Relaxed structures: I-4 ZnGa2Se4(100) on R-3m Ba3P2O8(01-15)

2 cells of ZnGa2Se4(100) on 2 of Ba3P2O8(01-15), with [010] along [2-1-10]; the film is strained by +0.8% and −2.1% in the plane and +1.0% along its normal. The learned potential PET-MAD placed the film on the substrate, for up to three pairs of terminations. DFT then relaxed up to 6 Å on each side of the interface, with the rest of the substrate held and the rest of the film rigid, and the same atoms of each slab alone.

The interface (36 Ba, 28 Ga, 96 O, 24 P, 56 Se and 14 Zn atoms), relaxed in r2SCAN+rVV10:
254
Lattice="5.575 0 0 0 21.288 0 0 0 53.76" pbc="T T F"
O 0.42 1.7 7.013
O 3.208 12.344 7.013
O 1.255 5.199 7.106
O 4.043 15.843 7.106
O 4.25 5.094 7.244
O 1.462 15.738 7.244
O 2.864 9.874 7.632
O 0.076 20.518 7.632
Ba 2.609 3.121 7.939
Ba 5.396 13.765 7.939
P 5.573 5.345 7.963
P 2.785 15.989 7.963
P 0.132 0.714 8.123
P 2.919 11.358 8.123
Ba 2.802 7.083 8.183
Ba 0.065 9.55 8.157
Ba 0.015 17.727 8.183
Ba 2.852 20.194 8.157
O 5.551 6.863 8.431
O 2.763 17.507 8.431
O 4.357 1.027 8.855
O 1.569 11.671 8.855
O 1.304 0.859 9.163
O 0.115 4.442 9.216
O 4.091 11.503 9.163
O 2.902 15.086 9.216
O 1.534 8.732 10.249
O 4.322 19.376 10.249
O 2.803 5.55 10.25
O 4.066 8.718 10.274
O 0.015 16.194 10.25
O 1.279 19.362 10.274
O 2.787 3.064 10.728
O 0 13.708 10.728
Ba 5.559 2.567 11.022
Ba 2.772 13.211 11.022
P 2.796 8.924 11.134
P 0.009 19.568 11.134
Ba 0.005 6.67 11.221
Ba 2.792 17.314 11.221
Ba 2.78 0.219 11.44
P 2.788 4.487 11.356
Ba 5.568 10.863 11.44
P 0.001 15.131 11.356
O 2.779 10.374 11.686
O 5.566 21.018 11.686
O 1.528 4.659 12.244
O 4.047 4.659 12.244
O 1.26 15.303 12.244
O 4.315 15.303 12.244
O 2.787 7.915 12.29
O 0 18.559 12.29
O 1.528 1.722 13.413
O 4.047 1.722 13.413
O 0 9.111 13.368
O 1.26 12.366 13.413
O 4.315 12.366 13.413
O 2.787 19.755 13.368
O 0 6.659 13.976
O 2.787 17.303 13.976
P 2.787 1.925 14.29
Ba 2.787 6.189 14.283
P 0 12.569 14.29
Ba 0 16.833 14.283
Ba 2.787 10.338 14.409
Ba 0 20.982 14.409
Ba 0 3.843 14.534
P 0 8.106 14.527
Ba 2.787 14.487 14.534
P 2.787 18.75 14.527
O 2.787 3.372 14.842
O 0 14.016 14.842
O 2.787 0.921 15.45
O 1.26 8.309 15.404
O 4.315 8.309 15.404
O 0 11.565 15.45
O 1.528 18.953 15.404
O 4.047 18.953 15.404
O 0 2.117 16.528
O 2.787 12.761 16.528
O 1.26 5.373 16.574
O 4.315 5.373 16.574
O 1.528 16.017 16.574
O 4.047 16.017 16.574
O 2.787 10.309 17.136
O 0 20.953 17.136
Ba 0 9.839 17.444
Ba 2.787 20.483 17.444
P 0 5.575 17.45
P 2.787 16.22 17.45
Ba 2.787 3.344 17.569
Ba 0 13.988 17.569
P 0 1.112 17.688
Ba 2.787 7.493 17.695
P 2.787 11.756 17.688
Ba 0 18.137 17.695
O 0 7.022 18.002
O 2.787 17.666 18.002
O 1.26 1.315 18.565
O 4.315 1.315 18.565
O 0 4.571 18.61
O 1.528 11.959 18.565
O 4.047 11.959 18.565
O 2.787 15.215 18.61
O 2.787 5.767 19.688
O 1.528 9.023 19.734
O 4.047 9.023 19.734
O 0 16.411 19.688
O 1.26 19.667 19.734
O 4.315 19.667 19.734
O 2.797 3.309 20.294
O 5.57 13.947 20.293
Ba 0.004 2.836 20.543
Ba 2.789 13.462 20.539
P 2.789 9.207 20.617
P 0 19.852 20.616
P 2.807 4.759 20.848
Ba 0.021 7.008 20.764
P 5.561 15.399 20.843
Ba 2.772 17.654 20.757
Ba 2.782 0.482 20.929
Ba 0.012 11.114 20.939
O 0 0 21.211
O 2.789 10.638 21.223
O 1.545 4.94 21.735
O 4.076 4.974 21.709
O 2.787 8.169 21.75
O 1.251 15.584 21.724
O 4.289 15.608 21.703
O 0 18.822 21.756
O 4.136 2.164 22.757
O 5.548 9.277 22.82
O 4.25 12.752 22.796
O 2.81 19.925 22.814
O 1.192 12.589 23.141
O 1.636 1.926 23.163
O 2.734 17.48 23.527
O 0.068 6.838 23.554
P 3 2.284 23.831
Ba 2.844 6.588 23.797
P 5.411 12.94 23.834
Ba 2.717 14.768 23.834
Ba 5.534 17.21 23.809
Ba 0.109 4.106 23.888
Ba 5.466 21.139 23.93
Ba 2.93 10.523 23.98
P 2.754 18.98 24.044
P 0.049 8.343 24.058
O 5.465 14.434 24.247
O 2.906 3.763 24.316
O 1.352 8.563 24.827
O 1.455 19.188 24.824
O 4.354 8.504 24.896
O 4.036 19.135 24.865
O 3.392 1.339 24.955
O 5.095 12.015 25.005
Se 4.14 5.517 26.773
Se 1.42 2.589 26.888
Se 1.404 13.451 26.883
Se 3.844 16.445 26.858
Ga 2.779 4.144 28.062
Ga 2.782 14.86 28.192
Zn 5.233 6.487 28.571
Ga 0.248 12.52 28.614
Zn 5.236 17.106 28.597
Ga 0.214 1.92 28.72
Se 1.383 10.671 29.587
Se 1.343 0.037 29.651
Se 1.394 5.366 29.748
Se 4.024 8.279 29.653
Se 4.023 18.929 29.689
Se 4.055 2.964 29.85
Se 4.148 13.587 29.833
Se 1.339 16.001 29.869
Ga 2.713 6.837 31.109
Ga 5.51 9.474 31.122
Zn 2.728 12.076 31.143
Ga 2.695 17.513 31.141
Zn 2.703 1.424 31.177
Ga 5.486 20.119 31.172
Se 4.162 5.421 32.441
Se 4.153 16.069 32.443
Se 1.232 2.922 32.475
Se 1.25 13.547 32.47
Se 1.413 8.246 32.568
Se 4.078 10.693 32.625
Se 1.409 18.914 32.616
Se 4.054 0.057 32.665
Ga 5.506 1.508 33.921
Ga 2.717 4.168 33.921
Zn 5.508 6.827 33.923
Ga 5.506 12.152 33.921
Ga 2.717 14.812 33.921
Zn 5.508 17.471 33.923
Se 1.374 0.089 35.236
Se 1.374 10.733 35.236
Se 4.028 8.247 35.269
Se 4.028 18.891 35.269
Se 4.196 2.924 35.368
Se 1.275 5.409 35.407
Se 4.196 13.568 35.368
Se 1.275 16.053 35.407
Zn 2.72 1.505 36.718
Ga 2.718 6.829 36.716
Ga 5.504 9.49 36.716
Zn 2.72 12.149 36.718
Ga 2.718 17.474 36.716
Ga 5.504 20.134 36.716
Se 4.162 5.411 38.031
Se 4.162 16.055 38.031
Se 1.241 2.925 38.064
Se 1.241 13.569 38.064
Se 4.062 0.087 38.201
Se 1.408 8.246 38.162
Se 4.062 10.731 38.201
Se 1.408 18.89 38.162
Ga 5.506 1.508 39.511
Ga 2.717 4.168 39.511
Zn 5.508 6.827 39.513
Ga 5.506 12.152 39.511
Ga 2.717 14.812 39.511
Zn 5.508 17.471 39.513
Se 1.374 0.089 40.826
Se 1.374 10.733 40.826
Se 4.028 8.247 40.859
Se 4.028 18.891 40.859
Se 4.195 2.919 40.96
Se 1.279 5.42 40.993
Se 4.195 13.563 40.96
Se 1.279 16.064 40.993
Zn 2.711 1.474 42.303
Ga 2.739 6.837 42.321
Ga 5.516 9.479 42.298
Zn 2.711 12.118 42.303
Ga 2.739 17.481 42.321
Ga 5.516 20.123 42.298
Se 1.359 2.977 43.668
Se 4.084 5.362 43.652
Se 1.359 13.621 43.668
Se 4.084 16.006 43.652
Se 4.067 0.053 43.818
Se 1.41 8.263 43.768
Se 4.067 10.697 43.818
Se 1.41 18.907 43.768
Ga 5.174 1.929 44.783
Ga 5.174 12.573 44.783
Zn 0.267 6.414 44.871
Zn 0.267 17.058 44.871
Ga 2.691 4.245 45.386
Ga 2.691 14.889 45.386
Se 4.083 2.75 46.624
Se 4.083 13.394 46.624
Se 1.38 5.607 46.727
Se 1.38 16.251 46.727

The strained slab of I-4 ZnGa2Se4(100) alone (28 Ga, 56 Se and 14 Zn atoms), relaxed in r2SCAN+rVV10:
98
Lattice="5.575 0 0 0 21.288 0 0 0 33.6" pbc="T T F"
Se 4.061 5.612 6.799
Se 4.061 16.256 6.799
Se 1.377 2.744 6.906
Se 1.377 13.388 6.906
Ga 2.764 4.242 8.132
Ga 2.764 14.886 8.132
Zn 5.194 6.389 8.66
Ga 0.285 12.583 8.75
Zn 5.194 17.033 8.66
Ga 0.285 1.939 8.75
Se 1.381 0.05 9.704
Se 4.043 8.255 9.748
Se 1.381 10.694 9.704
Se 4.043 18.899 9.748
Se 4.09 2.961 9.854
Se 1.378 5.347 9.881
Se 4.09 13.605 9.854
Se 1.378 15.991 9.881
Zn 2.752 1.451 11.233
Ga 2.71 6.841 11.203
Ga 5.51 9.472 11.217
Zn 2.752 12.095 11.233
Ga 2.71 17.485 11.203
Ga 5.51 20.116 11.217
Se 1.256 2.911 12.548
Se 4.172 5.417 12.517
Se 1.256 13.555 12.547
Se 4.172 16.061 12.517
Se 4.08 0.055 12.713
Se 1.423 8.256 12.664
Se 4.08 10.699 12.713
Se 1.423 18.9 12.664
Ga 5.522 1.503 13.996
Ga 2.733 4.164 13.997
Zn 5.524 6.822 13.998
Ga 5.522 12.147 13.996
Ga 2.733 14.808 13.997
Zn 5.524 17.466 13.998
Se 1.39 0.084 15.312
Se 4.045 8.242 15.345
Se 1.39 10.728 15.312
Se 4.045 18.886 15.345
Se 4.212 2.919 15.443
Se 4.212 13.563 15.443
Se 1.291 5.404 15.482
Se 1.291 16.049 15.482
Zn 2.736 1.5 16.793
Ga 2.735 6.825 16.791
Ga 5.521 9.486 16.791
Zn 2.736 12.144 16.793
Ga 2.735 17.469 16.791
Ga 5.521 20.13 16.791
Se 1.257 2.92 18.139
Se 4.178 5.406 18.107
Se 1.257 13.564 18.139
Se 4.178 16.05 18.107
Se 1.425 8.241 18.238
Se 1.425 18.885 18.238
Se 4.079 0.083 18.277
Se 4.079 10.726 18.277
Ga 5.522 1.503 19.586
Ga 2.733 4.164 19.586
Zn 5.524 6.822 19.588
Ga 5.522 12.147 19.586
Ga 2.733 14.808 19.586
Zn 5.524 17.466 19.588
Se 1.39 0.084 20.901
Se 4.045 8.242 20.934
Se 1.39 10.728 20.901
Se 4.045 18.886 20.934
Se 4.211 2.914 21.036
Se 4.211 13.558 21.036
Se 1.295 5.416 21.069
Se 1.295 16.06 21.069
Zn 2.727 1.469 22.378
Ga 2.755 6.832 22.397
Ga 5.532 9.475 22.373
Zn 2.727 12.113 22.378
Ga 2.755 17.476 22.397
Ga 5.532 20.119 22.373
Se 1.375 2.972 23.743
Se 4.101 5.357 23.727
Se 1.375 13.616 23.743
Se 4.101 16.001 23.727
Se 1.427 8.259 23.844
Se 1.427 18.903 23.844
Se 4.083 0.049 23.893
Se 4.083 10.693 23.893
Ga 5.19 1.924 24.858
Zn 0.284 6.409 24.947
Ga 5.19 12.568 24.858
Zn 0.284 17.053 24.947
Ga 2.707 4.241 25.461
Ga 2.707 14.885 25.461
Se 4.1 2.745 26.7
Se 4.1 13.389 26.7
Se 1.397 5.602 26.802
Se 1.397 16.246 26.802
